Relaxed structures: Fm-3m KCl(100) on Fm-3m BaS(100)

1 cell of KCl(100) on 1 of BaS(100), with [01-1] along [011]; the film is strained by +2.4% and +2.4% in the plane and −0.4% along its normal. The learned potential PET-MAD placed the film on the substrate, for up to three pairs of terminations. DFT then relaxed up to 6 Å on each side of the interface, with the rest of the substrate held and the rest of the film rigid, and the same atoms of each slab alone.

The interface (6 Ba, 6 Cl, 6 K and 6 S atoms), relaxed in r2SCAN+rVV10:
24
Lattice="4.517 0 0 0 4.517 0 0 0 48" pbc="T T F"
S 0.002 0.002 6.686
Ba 2.262 2.259 6.68
Ba 0.004 0.004 9.82
S 2.26 2.264 9.811
S 0 0 13.028
Ba 2.259 2.259 13.028
Ba 0 0 16.222
S 2.259 2.259 16.222
Ba 2.249 2.25 19.418
S 4.508 4.508 19.427
S 2.242 2.242 22.599
Ba 4.502 4.5 22.589
K 2.227 2.233 25.76
Cl 4.487 4.49 25.8
Cl 2.204 2.22 28.893
K 4.463 4.479 28.891
K 2.19 2.216 31.989
Cl 4.449 4.475 31.989
Cl 2.19 2.216 35.097
K 4.449 4.475 35.097
K 2.202 2.224 38.21
Cl 4.442 4.473 38.208
Cl 2.189 2.213 41.315
K 4.449 4.474 41.295

The strained slab of Fm-3m KCl(100) alone (6 Cl and 6 K atoms), relaxed in r2SCAN+rVV10:
12
Lattice="4.517 0 0 0 4.517 0 0 0 28.8" pbc="T T F"
Cl 4.458 4.479 6.631
K 2.202 2.225 6.657
Cl 2.182 2.21 9.732
K 4.443 4.473 9.73
K 2.185 2.216 12.843
Cl 4.443 4.475 12.843
Cl 2.185 2.216 15.951
K 4.443 4.475 15.951
K 2.196 2.224 19.064
Cl 4.437 4.473 19.061
K 4.444 4.474 22.149
Cl 2.184 2.213 22.169
